Relaxed structures from a DFT study of these cases:
- W on Ga's site with added H near the interface of amorphous Al2O3 on amorphous InGa3Zn2O8
- W on Ga's site near the interface of amorphous Al2O3 on amorphous InGa3Zn2O8

They can include metastable forms and reference structures, such as a clean host or a free molecule. Learned potentials proposed many of the starting structures, and made any amorphous part.

A periodic cell (Al52Ga29In10O158WZn20, charge +2, net moment 1 μB), relaxed in r2SCAN:
270
Lattice="11 0 0 0 11 0 0 0 25.3497" pbc="T T T"
Ga 8.337 3.843 0.267
O 7.78 9.36 0.273
O 0.216 9.925 0.29
In 2.474 3.952 0.431
Zn 3.537 0.802 0.549
Zn 7.146 0.206 0.598
Ga 5.519 5.255 0.959
O 5.75 7.211 0.971
Ga 9.523 9.11 0.951
Ga 3.252 7.365 1.063
O 5.777 3.102 1.24
O 8.883 5.427 1.197
O 3.662 5.527 1.157
In 10.888 6.18 1.217
O 1.4 7.756 1.227
O 3.308 10.137 1.486
O 2.964 2.33 1.663
O 8.966 2.785 1.665
Zn 10.908 2.887 1.694
O 0.349 0.992 1.75
Zn 1.469 9.804 1.858
O 8.883 10.527 2.212
O 5.984 0.175 2.316
O 0.768 4.484 2.325
O 9.801 7.779 2.355
Ga 5.971 2.019 2.652
O 5.941 5.441 2.824
Zn 8.273 6.364 2.822
O 3.862 7.966 2.78
Ga 4.238 10.147 3.035
Ga 10.246 0.383 3.097
Ga 5.554 7.259 3.163
Zn 8.619 3.603 3.316
Ga 2.786 2.002 3.431
O 7.227 7.901 3.382
O 0.373 9.835 3.534
In 7.304 9.922 3.566
O 2.983 0.257 3.941
O 4.605 2.499 3.895
Zn 4.731 4.527 3.927
O 1.051 6.738 3.872
Ga 10.776 8.049 3.91
O 7.223 2.287 3.982
Ga 1.262 4.825 4.073
O 9.973 1.782 4.306
O 8.684 5.162 4.331
Zn 2.86 7.182 4.392
O 5.331 9.762 4.46
O 1.695 2.865 4.575
O 3.079 5.136 4.706
Zn 1.648 10.426 4.94
O 4.878 7.232 5.099
O 8.581 10.621 5.052
Ga 8.324 1.474 5.281
Ga 5.472 2.417 5.581
O 5.901 4.218 5.637
O 10.209 7.954 5.641
O 2.632 8.801 5.631
Zn 10.755 2.85 5.813
O 0.515 4.67 5.813
Ga 4.502 8.877 5.977
O 6.62 1.103 6.216
In 7.807 4.966 6.24
Zn 4.793 5.841 6.376
O 8.771 2.846 6.515
In 2.438 3.846 6.528
O 0.518 10.325 6.5
O 4.026 2.391 6.745
Zn 10.755 6.263 6.672
In 9.421 9.575 6.664
Ga 1.419 8.691 7.137
O 4.691 10.426 7.092
O 7.19 9.049 7.214
O 0.985 2.411 7.433
O 9.158 5.757 7.512
O 6.28 6.011 7.614
O 1.307 6.968 7.584
W 6.536 10.697 7.582
Zn 1.435 0.495 7.792
O 3.659 5.074 7.753
O 4.235 8.094 7.945
O 8.552 0.27 7.964
Ga 4.414 1.955 8.482
In 8.101 2.327 8.539
O 9.957 9.171 8.632
O 1.993 9.637 8.591
O 6.131 1.287 8.752
Zn 2.866 6.637 8.786
Ga 3.845 9.811 8.828
Ga 5.416 4.806 8.928
In 6.16 7.692 8.886
O 3.218 0.708 8.964
O 7.128 4.059 9.093
Ga 0.389 2.755 9.186
Zn 8.768 5.222 9.315
O 5.783 9.872 9.404
O 0.213 0.851 9.6
O 9.697 3.292 9.555
O 4.487 3.311 9.697
Ga 9.604 10.793 9.692
O 1.628 3.963 9.818
O 4.87 6.265 9.991
O 7.831 7.275 9.99
Ga 9.553 7.962 9.959
Zn 1.861 0.086 10.343
O 10.141 6.287 10.34
O 8.321 1.009 10.483
Zn 6.445 0.371 10.633
O 2.168 6.898 10.662
Ga 3.063 3.35 10.856
O 9.805 9.479 11.095
O 3.074 9.754 11.06
In 0.75 5.395 11.221
O 2.434 1.717 11.481
In 9.227 2.581 11.701
Zn 7.876 6.309 11.797
Ga 4.436 6.351 11.805
Ga 2.228 8.307 11.883
O 5.338 1.026 12.039
O 0.05 3.529 12.082
O 8.245 4.452 12.12
O 3.529 4.666 12.072
Zn 3.702 0.13 12.419
O 6.094 6.939 12.378
O 10.32 1.03 12.834
Ga 1.092 1.502 12.8
Ga 9.876 9.1 12.909
O 3.535 7.534 12.973
O 8.529 7.813 13.017
O 0.687 8.349 12.998
O 0.678 5.656 13.31
Ga 6.198 1.864 13.413
O 2.031 10.963 13.405
O 8.048 2.091 13.584
O 6.012 3.677 13.636
Ga 6.765 8.243 13.554
Zn 4.129 4.107 13.789
Al 7.855 4.087 13.813
O 6.587 10.045 13.756
Al 0.202 4.061 13.88
O 1.414 2.751 14.035
Al 0.751 7.081 14.288
O 9.735 10.02 14.488
Ga 9.466 0.93 14.602
O 9.554 4.001 14.583
O 7.521 5.604 14.774
Al 3.788 7.517 14.826
O 4.234 5.71 14.991
O 5.529 1.361 15.107
O 5.797 7.616 15.089
O 3.444 9.315 15.088
Al 2.067 10.456 15.094
O 2.142 6.832 15.278
O 10.379 7.287 15.339
Al 6.497 10.842 15.302
O 3.335 3.435 15.52
Al 5.905 5.789 15.615
Al 8.813 6.494 15.704
Al 1.536 2.507 15.814
O 0.869 4.303 15.812
O 8.077 0.393 15.906
O 10.581 1.905 15.893
Al 2.569 5.146 15.851
O 2.347 0.936 16.006
Al 10.002 8.989 15.996
O 0.758 9.638 16.011
O 8.306 8.206 16.087
Al 4.836 2.698 16.17
Al 9.851 3.566 16.377
O 5.869 4.125 16.463
O 5.797 9.808 16.518
Al 6.641 8.212 16.737
Al 4.131 9.367 16.737
O 9.05 5.192 16.924
O 8.161 2.883 16.964
O 4.119 7.652 17.018
O 6.733 6.371 17.179
Al 7.377 4.437 17.364
Al 8.041 1.221 17.475
O 2.653 5.305 17.601
O 4.396 1.951 17.662
O 1.645 2.574 17.743
Al 1.242 9.63 17.742
O 2.993 10.206 17.663
Al 2.776 1.03 17.9
O 10.264 9.126 18.053
O 10.425 3.483 18.182
Al 2.948 6.977 18.15
O 1.489 7.969 18.236
O 6.615 0.639 18.343
Al 1.292 4.337 18.357
O 9.444 0.813 18.473
Al 0.011 1.802 18.498
O 6.932 8.55 18.464
O 0.996 0.215 18.552
O 0.222 5.736 18.609
Al 9.555 5.072 18.944
Al 7.337 6.845 18.931
Al 10.845 7.447 18.944
O 7.59 4.796 19.09
O 9.087 6.882 19.072
Al 5.213 1.584 19.22
Al 9.521 10.236 19.321
Al 6.462 10.083 19.363
O 3.478 0.96 19.67
O 4.827 9.362 19.692
O 3.544 6.799 19.786
O 1.983 4.237 20.077
O 6.059 6.471 20.117
O 0.557 1.899 20.214
O 6.013 2.949 20.153
O 8.03 10.066 20.233
Al 1.067 0.146 20.442
Al 6.232 4.73 20.539
O 5.791 0.491 20.643
O 2.208 9.746 20.61
O 9.844 4.717 20.677
O 0.26 7.52 20.674
Al 4.984 7.84 20.669
O 10.525 10.302 20.736
Al 3.873 10.506 20.67
Al 3.012 5.504 20.838
Al 1.362 3.028 21.239
Al 6.627 1.856 21.493
O 4.451 4.662 21.473
Al 0.096 5.85 21.519
Al 1.801 8.149 21.541
O 6.294 8.581 21.716
O 1.846 6.238 21.934
O 3.661 8.128 21.932
Al 7.675 9.562 21.898
O 8.305 2.346 22.001
O 7.251 4.885 22.063
O 1.058 0.414 22.237
O 2.753 2.457 22.249
Al 8.948 4.211 22.158
O 0.442 3.946 22.397
O 3.981 10.925 22.5
Al 10.691 10.18 22.559
Al 4.184 3.399 22.69
O 9.167 9.056 22.719
O 9.86 6.036 22.782
O 7.175 0.07 22.894
O 5.679 2.463 22.875
Al 2.527 0.826 23.002
O 0.876 8.841 23.044
Al 8.492 1.34 23.482
Al 6.639 5.744 23.49
Al 9.298 7.475 23.547
Al 4.234 7.894 23.549
Al 5.445 10.745 23.509
O 5.086 6.408 23.709
O 10.011 0.484 23.859
O 9.278 3.792 23.975
Al 0.046 3.99 24.072
O 7.648 7.087 24.076
O 5.395 9.122 24.23
O 4.069 3.449 24.466
O 2.088 0.591 24.653
O 2.882 8.006 24.68
Al 5.767 2.609 24.779
Al 1.054 8.416 24.791
O 5.257 0.81 24.941
O 7.571 1.906 24.906
O 6.651 4.538 24.875
O 0.933 5.198 24.995
O 10.277 7.724 25.011
O 0.51 2.628 25.105
Al 6.611 8.14 25.089
Al 0.381 0.779 25.196

A periodic cell (Al52Ga29In10O158WZn20, net moment 1 μB), relaxed in r2SCAN:
270
Lattice="11 0 0 0 11 0 0 0 25.3497" pbc="T T T"
Ga 8.34 3.876 0.225
O 7.845 9.365 0.216
O 0.267 9.894 0.276
In 2.491 3.888 0.445
Zn 7.539 0.319 0.703
Zn 3.591 0.65 0.673
O 5.583 7.191 0.728
Ga 9.567 9.076 0.909
Ga 5.521 5.23 0.956
Ga 3.427 7.334 1.008
O 8.937 5.435 1.133
O 5.778 3.174 1.211
O 3.665 5.458 1.162
In 10.965 6.173 1.229
O 1.498 7.715 1.19
O 8.937 2.786 1.617
O 2.977 2.26 1.669
Zn 10.883 2.851 1.68
O 3.274 10.074 1.723
O 0.344 0.973 1.758
Zn 1.419 9.682 1.898
O 8.957 10.536 2.124
O 6.237 0.317 2.168
O 0.779 4.434 2.284
O 9.831 7.774 2.299
Ga 5.994 2.059 2.613
Zn 8.269 6.362 2.735
O 5.982 5.49 2.797
O 3.91 7.798 2.805
Ga 10.263 0.359 3.14
O 7.238 7.955 3.134
Zn 8.654 3.604 3.296
Ga 2.782 1.968 3.448
Ga 5.598 7.254 3.376
Ga 3.827 9.826 3.447
In 7.256 9.979 3.446
O 0.344 9.802 3.593
O 0.921 6.69 3.827
O 4.606 2.503 3.856
Zn 4.727 4.541 3.869
Ga 10.677 8.033 3.93
O 7.215 2.385 3.982
Ga 1.231 4.784 4.043
O 2.835 0.3 4.137
O 9.958 1.833 4.268
O 8.701 5.2 4.271
Zn 2.751 7.108 4.324
O 5.389 9.711 4.403
O 1.699 2.911 4.552
O 3.067 5.182 4.637
O 8.611 10.648 4.927
O 2.913 8.876 5.083
Zn 1.554 10.311 5.127
Ga 8.291 1.487 5.241
O 5.148 7.169 5.215
Ga 5.485 2.432 5.54
O 5.885 4.245 5.58
O 10.009 7.933 5.612
Zn 10.706 2.872 5.828
O 0.482 4.684 5.788
Ga 4.58 8.795 5.981
O 6.619 1.107 6.17
In 7.804 4.98 6.172
Zn 4.781 5.757 6.43
O 8.744 2.85 6.506
In 2.407 3.847 6.497
Zn 10.724 6.284 6.601
In 9.191 9.546 6.633
O 4.027 2.421 6.7
O 0.461 10.264 6.674
O 4.651 10.402 7.021
O 7.17 8.974 7.3
O 0.951 2.436 7.418
O 9.149 5.725 7.489
O 1.267 7.046 7.526
W 6.479 10.722 7.596
O 3.545 5.086 7.729
O 6.283 5.887 7.685
Zn 1.459 0.554 7.764
Ga 0.799 8.737 7.804
O 4.198 8.062 7.859
O 8.588 0.212 8.063
Ga 4.401 1.974 8.429
In 8.079 2.362 8.534
O 10.065 8.971 8.547
O 6.138 1.348 8.74
Zn 2.842 6.662 8.71
Ga 3.839 9.786 8.723
In 6.16 7.686 8.831
O 3.181 0.712 8.869
O 1.979 9.589 8.864
Ga 5.51 4.786 9.063
Ga 0.392 2.756 9.187
Zn 8.802 5.222 9.307
O 7.184 4.054 9.364
O 5.684 9.842 9.419
O 0.213 0.856 9.624
O 9.707 3.29 9.561
O 4.473 3.309 9.679
Ga 9.557 10.902 9.749
O 1.622 3.969 9.833
O 4.868 6.279 9.995
O 7.807 7.254 10.012
Ga 9.503 7.942 9.991
O 10.176 6.294 10.333
Zn 1.896 0.074 10.352
O 8.256 1.063 10.548
Zn 6.371 0.377 10.604
O 2.214 6.925 10.676
Ga 3.063 3.354 10.852
O 9.757 9.505 11.043
In 0.78 5.41 11.224
O 3.084 9.804 11.218
O 2.432 1.729 11.489
In 9.192 2.639 11.69
Zn 7.791 6.305 11.793
Ga 4.362 6.399 11.78
Ga 2.214 8.347 11.906
O 5.323 1.064 12.062
O 0.036 3.549 12.096
O 3.515 4.678 12.072
O 8.252 4.496 12.186
O 6.033 6.956 12.404
Zn 3.689 0.172 12.492
O 10.293 1.06 12.832
Ga 1.068 1.537 12.79
Ga 9.845 9.126 12.887
O 3.482 7.528 13.018
O 8.492 7.848 12.998
O 0.644 8.363 12.996
O 0.695 5.669 13.324
Ga 6.2 1.888 13.424
O 1.992 0.022 13.462
Ga 6.729 8.267 13.547
O 8.045 2.127 13.636
O 6.008 3.699 13.679
Zn 4.128 4.142 13.786
O 6.569 10.066 13.779
Al 0.19 4.079 13.873
Al 7.855 4.102 13.856
O 1.397 2.775 14.049
Al 0.746 7.101 14.289
O 9.724 10.038 14.477
Ga 9.459 0.956 14.598
O 9.561 4.037 14.612
O 7.516 5.621 14.806
Al 3.769 7.534 14.851
O 4.221 5.728 15.02
O 5.531 1.381 15.127
O 5.793 7.634 15.108
O 3.427 9.337 15.112
Al 2.053 10.486 15.125
O 2.12 6.851 15.309
O 10.37 7.307 15.338
Al 6.495 10.863 15.322
O 3.33 3.452 15.526
Al 5.896 5.81 15.633
Al 8.811 6.512 15.722
Al 1.53 2.524 15.823
O 8.083 0.398 15.921
O 10.581 1.92 15.902
O 0.867 4.314 15.855
Al 2.562 5.16 15.861
O 2.348 0.962 16.037
Al 9.994 9.013 15.983
O 0.738 9.669 16.034
O 8.309 8.226 16.107
Al 4.832 2.718 16.178
Al 9.863 3.584 16.389
O 5.862 4.145 16.487
O 5.792 9.822 16.533
Al 6.642 8.231 16.75
Al 4.125 9.386 16.759
O 9.054 5.21 16.94
O 8.164 2.898 16.965
O 4.111 7.668 17.023
O 6.734 6.39 17.193
Al 7.381 4.45 17.369
Al 8.046 1.235 17.485
O 2.66 5.317 17.61
O 4.397 1.966 17.671
O 2.976 10.222 17.672
O 1.645 2.591 17.764
Al 1.227 9.648 17.765
Al 2.775 1.048 17.918
O 10.271 9.145 18.085
O 10.425 3.498 18.194
Al 2.941 6.992 18.151
O 1.486 7.984 18.24
O 6.622 0.64 18.341
Al 1.286 4.357 18.351
O 9.452 0.842 18.484
Al 0.017 1.824 18.52
O 6.939 8.559 18.478
O 0.99 0.237 18.571
O 0.219 5.758 18.589
Al 7.34 6.855 18.944
Al 9.559 5.087 18.95
Al 10.844 7.462 18.956
O 7.604 4.803 19.092
O 9.088 6.894 19.09
Al 5.224 1.579 19.221
Al 9.543 10.27 19.338
Al 6.466 10.084 19.393
O 3.481 0.966 19.678
O 4.811 9.372 19.651
O 3.544 6.813 19.781
O 6.053 2.93 20.135
O 1.972 4.259 20.074
O 6.046 6.458 20.098
O 0.561 1.917 20.238
O 8.053 10.108 20.231
Al 1.078 0.171 20.47
Al 6.232 4.716 20.53
O 5.796 0.48 20.631
Al 4.992 7.849 20.64
O 2.194 9.76 20.589
O 9.876 4.717 20.67
O 0.275 7.517 20.679
Al 3.87 10.496 20.675
Al 3.027 5.509 20.828
O 10.536 10.332 20.762
Al 1.388 3.042 21.248
O 4.452 4.613 21.395
Al 6.652 1.834 21.489
Al 0.125 5.844 21.537
Al 1.816 8.167 21.533
O 6.338 8.605 21.61
O 1.881 6.259 21.934
O 3.675 8.206 21.888
Al 7.698 9.586 21.893
O 8.334 2.352 21.968
O 7.271 4.886 22.034
Al 8.961 4.223 22.143
O 1.09 0.422 22.268
O 2.764 2.46 22.259
O 0.481 3.981 22.397
O 3.997 10.94 22.484
Al 10.713 10.187 22.585
Al 4.204 3.408 22.674
O 9.185 9.061 22.715
O 5.697 2.473 22.849
O 9.851 6.037 22.764
O 7.188 0.109 22.856
Al 2.562 0.832 23.046
O 0.906 8.844 23.035
Al 6.644 5.764 23.449
O 5.071 6.389 23.435
Al 8.526 1.372 23.462
Al 9.309 7.475 23.546
Al 4.276 7.908 23.49
Al 5.457 10.803 23.524
O 10.023 0.479 23.873
O 9.31 3.759 23.941
O 7.642 7.111 24.047
Al 0.076 3.964 24.074
O 5.442 9.144 24.146
O 4.086 3.49 24.436
O 2.948 8.012 24.642
O 2.145 0.549 24.698
Al 5.742 2.6 24.772
O 6.672 4.575 24.83
Al 1.123 8.388 24.778
O 5.165 0.864 24.901
O 7.572 1.921 24.866
O 0.963 5.167 24.986
O 10.334 7.701 24.978
O 0.541 2.591 25.088
Al 6.63 8.192 25.068
Al 0.436 0.747 25.231

A periodic cell (Al52Ga29In10O158WZn20, charge +1, net moment 2 μB), relaxed in r2SCAN:
270
Lattice="11 0 0 0 11 0 0 0 25.3497" pbc="T T T"
Ga 8.339 3.861 0.229
O 7.836 9.359 0.236
O 0.261 9.893 0.287
In 2.497 3.886 0.437
Zn 7.501 0.304 0.69
Zn 3.591 0.655 0.669
O 5.599 7.192 0.773
Ga 9.562 9.075 0.916
Ga 5.526 5.23 0.959
Ga 3.413 7.325 1.018
O 5.78 3.171 1.219
O 8.925 5.422 1.159
O 3.667 5.453 1.176
In 10.951 6.169 1.222
O 1.489 7.709 1.203
O 8.94 2.78 1.634
O 2.975 2.266 1.676
Zn 10.887 2.859 1.676
O 3.268 10.095 1.742
O 0.348 0.98 1.76
Zn 1.42 9.677 1.895
O 8.951 10.527 2.146
O 6.233 0.317 2.183
O 0.758 4.446 2.308
O 9.828 7.768 2.31
Ga 5.994 2.059 2.62
Zn 8.268 6.37 2.747
O 5.98 5.483 2.81
O 3.896 7.806 2.812
Ga 10.268 0.362 3.126
O 7.239 7.949 3.184
Zn 8.626 3.631 3.281
Ga 2.776 1.97 3.45
Ga 5.588 7.254 3.356
Ga 3.821 9.84 3.46
In 7.251 9.976 3.452
O 0.34 9.803 3.593
O 4.603 2.507 3.864
Zn 4.716 4.54 3.865
O 0.928 6.696 3.874
Ga 10.679 8.036 3.932
O 7.213 2.389 3.994
Ga 1.227 4.792 4.058
O 2.83 0.313 4.16
O 9.966 1.793 4.299
O 8.697 5.199 4.291
Zn 2.761 7.114 4.344
O 5.382 9.732 4.417
O 1.698 2.912 4.565
O 3.068 5.176 4.66
O 8.565 10.639 4.967
O 2.903 8.89 5.098
Zn 1.539 10.318 5.123
Ga 8.289 1.486 5.246
O 5.116 7.183 5.206
Ga 5.486 2.438 5.541
O 5.885 4.25 5.594
O 10.008 7.936 5.615
Zn 10.717 2.86 5.821
O 0.486 4.673 5.811
Ga 4.573 8.812 5.984
O 6.619 1.136 6.202
In 7.794 4.98 6.182
Zn 4.77 5.771 6.418
O 8.755 2.842 6.517
In 2.413 3.844 6.502
Zn 10.717 6.282 6.592
In 9.175 9.533 6.641
O 4.035 2.431 6.715
O 0.437 10.273 6.662
O 4.645 10.409 7.033
O 7.167 8.977 7.313
O 0.962 2.42 7.427
O 9.143 5.729 7.488
O 1.27 7.05 7.501
W 6.473 10.728 7.609
O 3.551 5.09 7.735
O 6.266 5.913 7.678
Zn 1.458 0.535 7.775
Ga 0.795 8.736 7.776
O 4.186 8.072 7.881
O 8.596 0.206 8.081
Ga 4.41 1.978 8.441
In 8.077 2.349 8.529
O 10.068 8.95 8.529
Zn 2.828 6.665 8.71
Ga 3.832 9.796 8.737
O 6.141 1.352 8.763
In 6.146 7.697 8.837
O 1.963 9.634 8.813
O 3.191 0.723 8.884
Ga 5.483 4.8 9.04
Ga 0.388 2.754 9.187
O 7.165 4.053 9.299
Zn 8.78 5.216 9.3
O 5.68 9.848 9.43
O 0.21 0.859 9.63
O 9.699 3.28 9.552
O 4.467 3.321 9.679
O 1.615 3.97 9.825
Ga 9.559 10.912 9.76
O 4.86 6.283 10.006
O 7.793 7.276 10.007
Ga 9.495 7.942 9.976
O 10.131 6.283 10.34
Zn 1.899 0.09 10.357
Zn 6.37 0.378 10.614
O 8.256 1.063 10.552
O 2.128 6.941 10.621
Ga 3.056 3.364 10.851
O 9.765 9.507 11.022
In 0.754 5.41 11.216
O 3.081 9.791 11.179
O 2.43 1.735 11.478
In 9.201 2.631 11.701
Zn 7.84 6.314 11.794
Ga 4.429 6.373 11.809
Ga 2.219 8.324 11.875
O 5.318 1.054 12.063
O 0.039 3.549 12.089
O 3.524 4.681 12.069
O 8.249 4.486 12.162
O 6.078 6.946 12.413
Zn 3.696 0.144 12.488
O 10.304 1.048 12.814
Ga 1.076 1.534 12.791
Ga 9.866 9.138 12.877
O 3.501 7.521 12.98
O 8.517 7.861 12.977
O 0.655 8.367 12.975
O 0.681 5.676 13.307
O 2.001 0.012 13.444
Ga 6.201 1.883 13.421
O 8.048 2.119 13.615
Ga 6.759 8.269 13.557
O 6.01 3.697 13.652
Zn 4.126 4.127 13.788
Al 7.855 4.106 13.841
O 6.581 10.068 13.769
Al 0.2 4.084 13.881
O 1.414 2.777 14.033
Al 0.742 7.105 14.277
O 9.733 10.041 14.468
Ga 9.463 0.954 14.593
O 9.558 4.028 14.596
O 7.522 5.628 14.787
Al 3.777 7.533 14.831
O 4.229 5.729 14.999
O 5.535 1.381 15.121
O 5.796 7.637 15.097
O 3.435 9.335 15.089
Al 2.059 10.484 15.116
O 2.128 6.852 15.278
O 10.371 7.309 15.33
Al 6.501 10.862 15.318
O 3.336 3.453 15.522
Al 5.902 5.812 15.622
Al 8.812 6.513 15.72
Al 1.537 2.526 15.814
O 0.87 4.319 15.818
O 8.088 0.398 15.914
O 10.585 1.922 15.879
Al 2.565 5.165 15.85
O 2.353 0.962 16.022
Al 9.998 9.014 15.981
O 0.744 9.666 16.022
O 8.307 8.23 16.089
Al 4.837 2.718 16.177
Al 9.857 3.578 16.381
O 5.87 4.146 16.471
O 5.794 9.822 16.524
Al 6.644 8.231 16.747
Al 4.128 9.382 16.743
O 9.056 5.205 16.928
O 8.164 2.894 16.958
O 4.111 7.665 17.01
O 6.742 6.391 17.181
Al 7.383 4.448 17.365
Al 8.049 1.232 17.482
O 2.657 5.319 17.598
O 4.401 1.966 17.668
O 2.98 10.221 17.656
O 1.647 2.593 17.751
Al 1.231 9.647 17.756
Al 2.778 1.046 17.911
Al 2.946 6.992 18.148
O 10.272 9.145 18.071
O 10.427 3.495 18.183
O 1.489 7.983 18.232
O 6.624 0.639 18.338
Al 1.295 4.354 18.357
O 9.456 0.838 18.479
Al 0.021 1.823 18.519
O 6.942 8.559 18.472
O 0.998 0.236 18.565
O 0.224 5.752 18.591
Al 9.562 5.083 18.947
Al 7.344 6.854 18.939
Al 10.849 7.459 18.951
O 7.606 4.804 19.087
O 9.093 6.893 19.077
Al 5.226 1.582 19.22
Al 9.543 10.264 19.335
Al 6.47 10.085 19.387
O 3.485 0.964 19.673
O 4.818 9.371 19.658
O 3.547 6.81 19.777
O 6.051 2.935 20.137
O 1.983 4.253 20.075
O 6.053 6.461 20.098
O 0.569 1.915 20.234
O 8.053 10.099 20.231
Al 1.083 0.167 20.466
Al 6.236 4.72 20.532
O 5.801 0.483 20.632
Al 4.995 7.848 20.644
O 2.203 9.759 20.593
O 9.874 4.718 20.669
O 0.275 7.519 20.675
Al 3.877 10.5 20.675
Al 3.03 5.51 20.83
O 10.539 10.328 20.756
Al 1.391 3.039 21.249
O 4.458 4.623 21.41
Al 6.653 1.84 21.489
Al 0.123 5.847 21.531
Al 1.818 8.164 21.533
O 6.334 8.596 21.631
O 1.877 6.255 21.932
O 3.676 8.188 21.895
Al 7.697 9.58 21.894
O 8.335 2.351 21.977
O 7.272 4.887 22.039
Al 8.964 4.222 22.146
O 1.089 0.419 22.267
O 2.767 2.458 22.262
O 0.478 3.974 22.396
O 4 10.936 22.489
Al 10.714 10.183 22.58
Al 4.206 3.406 22.676
O 9.186 9.06 22.718
O 9.856 6.036 22.767
O 7.191 0.1 22.867
O 5.699 2.47 22.856
Al 2.562 0.827 23.044
O 0.906 8.84 23.04
Al 8.524 1.362 23.464
Al 6.647 5.76 23.457
O 5.074 6.389 23.489
Al 9.309 7.474 23.545
Al 4.272 7.906 23.499
Al 5.459 10.796 23.528
O 10.026 0.477 23.878
O 9.311 3.767 23.952
Al 0.077 3.964 24.073
O 7.647 7.105 24.06
O 5.436 9.14 24.164
O 4.09 3.483 24.441
O 2.145 0.547 24.7
O 2.945 8.011 24.657
Al 5.746 2.599 24.773
O 6.674 4.568 24.839
Al 1.118 8.386 24.781
O 5.18 0.857 24.914
O 7.579 1.921 24.874
O 0.965 5.164 24.995
O 10.328 7.698 24.987
O 0.544 2.594 25.093
Al 6.626 8.181 25.074
Al 0.434 0.747 25.226
